Relaxed surfaces of Zr3C3Sc2O3 (P21/m)

Miller indices refer to the conventional cell with roughly a = 5.8 Å, b = 3.4 Å, c = 13.5 Å, beta = 90.1°. A slab's termination, or an adsorbate's site, needn't be the most stable one. Unless it was free, the lattice is the bulk crystal's, which may come from another functional.

A (001) slab (6 C, 6 O, 4 Sc and 6 Zr atoms), relaxed in r2SCAN:
22
Lattice="3.3561 0 0 0 5.7866 0 0 0 27.273" pbc="T T F"
O 0.839 3.397 7.402
O 2.517 0.545 7.547
Sc 2.517 2.497 8.069
Sc 0.839 5.313 8.165
O 0.839 1.455 9.698
C 2.517 4.327 9.71
Zr 2.517 0.427 10.934
Zr 0.839 3.401 10.892
C 0.839 5.33 12.241
C 2.517 2.379 12.303
Zr 0.839 1.459 13.611
Zr 2.517 4.328 13.662
C 2.517 0.457 15.032
C 0.839 3.408 14.97
Zr 0.839 5.36 16.339
Zr 2.517 2.385 16.381
C 0.839 1.459 17.563
O 2.517 4.332 17.575
Sc 2.517 0.474 19.108
Sc 0.839 3.29 19.204
O 0.839 5.241 19.726
O 2.517 2.39 19.871
